Relaxed crystal structures

ZnAlPS (R3m), relaxed in r2SCANh:
{"group": "R3m", "cell": {"a": 3.844, "c": 18.764}, "sites": [["Zn", "3a", 0, 0, 0], ["Al", "3a", 0, 0, 0.4979], ["P", "3a", 0, 0, 0.1244], ["S", "3a", 0, 0, 0.6207]]}

CuZn7Al7GeP8S8 (R3m), relaxed in r2SCANh:
{"group": "R3m", "cell": {"a": 7.662, "c": 37.466}, "sites": [["Cu", "3a", 0, 0, 0.0006], ["Zn", "9b", 0.5047, 0.4953, 0.0003], ["Zn", "3a", 0, 0, 0.4996], ["Zn", "9b", 0.5016, 0.4984, 0.4996], ["Ge", "3a", 0, 0, 0.2491], ["Al", "9b", 0.4961, 0.5039, 0.2518], ["Al", "3a", 0, 0, 0.7488], ["Al", "9b", 0.497, 0.503, 0.7484], ["P", "3a", 0, 0, 0.061], ["P", "9b", 0.4994, 0.5006, 0.0626], ["P", "3a", 0, 0, 0.5618], ["P", "9b", 0.4995, 0.5005, 0.5627], ["S", "3a", 0, 0, 0.31], ["S", "9b", 0.5021, 0.4979, 0.3115], ["S", "3a", 0, 0, 0.8114], ["S", "9b", 0.5002, 0.4998, 0.8106]]}

CuZn7Al7SnP8S8 (R3m), relaxed in r2SCANh:
{"group": "R3m", "cell": {"a": 7.708, "c": 37.613}, "sites": [["Cu", "3a", 0, 0, 0.0007], ["Zn", "9b", 0.5058, 0.4942, 0.001], ["Zn", "3a", 0, 0, 0.4998], ["Zn", "9b", 0.5002, 0.4998, 0.4986], ["Sn", "3a", 0, 0, 0.2488], ["Al", "9b", 0.4965, 0.5035, 0.2518], ["Al", "3a", 0, 0, 0.7486], ["Al", "9b", 0.497, 0.503, 0.7484], ["P", "3a", 0, 0, 0.0611], ["P", "9b", 0.4997, 0.5003, 0.0631], ["P", "3a", 0, 0, 0.5621], ["P", "9b", 0.4909, 0.5091, 0.5614], ["S", "3a", 0, 0, 0.3138], ["S", "9b", 0.5018, 0.4982, 0.3115], ["S", "3a", 0, 0, 0.8104], ["S", "9b", 0.5003, 0.4997, 0.8106]]}

Zn8Al7GeSiP7S8 (R3m), relaxed in r2SCANh:
{"group": "R3m", "cell": {"a": 7.705, "c": 37.686}, "sites": [["Zn", "3a", 0, 0, 0], ["Zn", "9b", 0.502, 0.498, -0.0007], ["Zn", "3a", 0, 0, 0.4983], ["Zn", "9b", 0.5017, 0.4983, 0.4988], ["Ge", "3a", 0, 0, 0.2465], ["Al", "9b", 0.4951, 0.5049, 0.2493], ["Al", "3a", 0, 0, 0.7482], ["Al", "9b", 0.4991, 0.5009, 0.7479], ["P", "3a", 0, 0, 0.0613], ["P", "9b", 0.4997, 0.5003, 0.0614], ["Si", "3a", 0, 0, 0.5595], ["P", "9b", 0.4986, 0.5014, 0.5617], ["S", "3a", 0, 0, 0.3082], ["S", "9b", 0.5016, 0.4984, 0.3105], ["S", "3a", 0, 0, 0.8101], ["S", "9b", 0.4987, 0.5013, 0.8087]]}

Zn8Al7GeSiP7S8 (Cm), relaxed in r2SCANh:
{"group": "Cm", "cell": {"a": 13.333, "b": 7.708, "c": 13.318, "beta": 109.54}, "sites": [["Zn", "2a", 0, 0, 0], ["Zn", "2a", 0.0005, 0, 0.4987], ["Zn", "2a", 0.5001, 0, 0.0032], ["Zn", "2a", 0.4997, 0, 0.4991], ["Zn", "4b", 0.2514, 0.2494, 0.001], ["Zn", "4b", 0.2512, 0.2498, 0.5], ["Al", "2a", 0.2517, 0, 0.2532], ["Al", "2a", 0.7528, 0, 0.254], ["Al", "2a", 0.7531, 0, 0.7515], ["Al", "4b", 0.0017, 0.2493, 0.2538], ["Al", "4b", 0.4994, 0.2552, 0.7494], ["Ge", "2a", 0.26, 0, 0.7594], ["Si", "2a", 0.4456, 0, 0.8173], ["P", "2a", 0.4384, 0, 0.313], ["P", "2a", 0.9385, 0, 0.8134], ["P", "2a", 0.9393, 0, 0.314], ["P", "4b", 0.1879, 0.247, 0.8123], ["P", "4b", 0.1885, 0.2498, 0.3136], ["S", "2a", 0.19, 0, 0.0689], ["S", "2a", 0.1907, 0, 0.5718], ["S", "2a", 0.69, 0, 0.5685], ["S", "2a", 0.6918, 0, 0.0701], ["S", "4b", 0.4404, 0.2521, 0.0712], ["S", "4b", 0.4403, 0.2522, 0.5659]]}

TiCuZn7Al7P8S8 (R3m), relaxed in r2SCANh:
{"group": "R3m", "cell": {"a": 7.683, "c": 37.522}, "sites": [["Cu", "3a", 0, 0, 0.0005], ["Zn", "9b", 0.5072, 0.4928, 0.0007], ["Zn", "3a", 0, 0, 0.4997], ["Zn", "9b", 0.5012, 0.4988, 0.4992], ["Ti", "3a", 0, 0, 0.2512], ["Al", "9b", 0.4969, 0.5031, 0.2513], ["Al", "3a", 0, 0, 0.7489], ["Al", "9b", 0.4969, 0.5031, 0.7483], ["P", "3a", 0, 0, 0.0608], ["P", "9b", 0.4997, 0.5003, 0.0628], ["P", "3a", 0, 0, 0.5619], ["P", "9b", 0.4988, 0.5012, 0.5623], ["S", "3a", 0, 0, 0.3119], ["S", "9b", 0.5021, 0.4979, 0.3112], ["S", "3a", 0, 0, 0.8111], ["S", "9b", 0.5003, 0.4997, 0.8105]]}

AgZn7Al7GeP8S8 (R3m), relaxed in r2SCANh:
{"group": "R3m", "cell": {"a": 7.697, "c": 37.757}, "sites": [["Ag", "3a", 0, 0, 0.0036], ["Zn", "9b", 0.5039, 0.4961, 0.0003], ["Zn", "3a", 0, 0, 0.4996], ["Zn", "9b", 0.5016, 0.4984, 0.4996], ["Ge", "3a", 0, 0, 0.2489], ["Al", "9b", 0.4949, 0.5051, 0.2509], ["Al", "3a", 0, 0, 0.7489], ["Al", "9b", 0.4994, 0.5006, 0.7495], ["P", "3a", 0, 0, 0.0669], ["P", "9b", 0.4994, 0.5006, 0.0626], ["P", "3a", 0, 0, 0.5608], ["P", "9b", 0.4996, 0.5004, 0.5626], ["S", "3a", 0, 0, 0.3097], ["S", "9b", 0.494, 0.506, 0.3099], ["S", "3a", 0, 0, 0.8112], ["S", "9b", 0.5012, 0.4988, 0.8112]]}

CuZn7Al7GeP8S8 (Cm), relaxed in r2SCANh:
{"group": "Cm", "cell": {"a": 13.27, "b": 7.661, "c": 13.245, "beta": 109.48}, "sites": [["Zn", "2a", 0, 0, 0.001], ["Cu", "2a", 0.0005, 0, 0.5005], ["Zn", "2a", 0.5001, 0, 0.0032], ["Zn", "2a", 0.4963, 0, 0.4994], ["Zn", "4b", 0.2516, 0.2487, 0.0021], ["Zn", "4b", 0.2518, 0.2483, 0.5002], ["Al", "2a", 0.2517, 0, 0.2548], ["Al", "2a", 0.7547, 0, 0.2558], ["Al", "2a", 0.7524, 0, 0.7474], ["Al", "4b", 0.0004, 0.2459, 0.2557], ["Al", "4b", 0.4969, 0.2539, 0.7454], ["Ge", "2a", 0.252, 0, 0.7519], ["P", "2a", 0.4391, 0, 0.8145], ["P", "2a", 0.4379, 0, 0.3126], ["P", "2a", 0.9384, 0, 0.8138], ["P", "2a", 0.9398, 0, 0.3188], ["P", "4b", 0.1876, 0.2496, 0.8127], ["P", "4b", 0.1873, 0.2501, 0.3131], ["S", "2a", 0.1894, 0, 0.0686], ["S", "2a", 0.1873, 0, 0.5707], ["S", "2a", 0.6881, 0, 0.5665], ["S", "2a", 0.6893, 0, 0.0675], ["S", "4b", 0.4398, 0.2502, 0.0691], ["S", "4b", 0.4392, 0.2521, 0.5662]]}

CuZn7Al7GeP8S8 (Cm), relaxed in HSE06:
{"group": "Cm", "cell": {"a": 13.309, "b": 7.687, "c": 13.305, "beta": 109.44}, "sites": [["Zn", "2a", 0, 0, 0.001], ["Zn", "2a", -0.0009, 0, 0.4938], ["Cu", "2a", 0.5012, 0, -0.0036], ["Zn", "2a", 0.4999, 0, 0.4927], ["Zn", "4b", 0.2558, 0.2526, 0.0024], ["Zn", "4b", 0.2511, 0.2514, 0.4934], ["Al", "2a", 0.252, 0, 0.2476], ["Al", "2a", 0.7514, 0, 0.2448], ["Al", "2a", 0.7545, 0, 0.7465], ["Al", "4b", 0.0008, 0.2493, 0.2452], ["Al", "4b", 0.499, 0.2514, 0.747], ["Ge", "2a", 0.2564, 0, 0.7533], ["P", "2a", 0.4415, 0, 0.8144], ["P", "2a", 0.4387, 0, 0.307], ["P", "2a", 0.94, 0, 0.8112], ["P", "2a", 0.9389, 0, 0.3083], ["P", "4b", 0.1893, 0.2498, 0.8103], ["P", "4b", 0.1882, 0.2502, 0.3074], ["S", "2a", 0.1907, 0, 0.0642], ["S", "2a", 0.1916, 0, 0.5682], ["S", "2a", 0.6905, 0, 0.5644], ["S", "2a", 0.6886, 0, 0.0624], ["S", "4b", 0.442, 0.2473, 0.0641], ["S", "4b", 0.4408, 0.2498, 0.5645]]}

AuZn7Al7SnP8S8 (R3m), relaxed in r2SCANh:
{"group": "R3m", "cell": {"a": 7.735, "c": 37.914}, "sites": [["Au", "3a", 0, 0, 0.0076], ["Zn", "9b", 0.5053, 0.4947, 0.0007], ["Zn", "3a", 0, 0, 0.5002], ["Zn", "9b", 0.5001, 0.4999, 0.4986], ["Sn", "3a", 0, 0, 0.2487], ["Al", "9b", 0.4957, 0.5043, 0.2509], ["Al", "3a", 0, 0, 0.7487], ["Al", "9b", 0.5006, 0.4994, 0.7495], ["P", "3a", 0, 0, 0.0683], ["P", "9b", 0.4999, 0.5001, 0.0627], ["P", "3a", 0, 0, 0.5613], ["P", "9b", 0.4911, 0.5089, 0.5611], ["S", "3a", 0, 0, 0.3134], ["S", "9b", 0.4958, 0.5042, 0.3099], ["S", "3a", 0, 0, 0.8102], ["S", "9b", 0.5015, 0.4985, 0.8112]]}
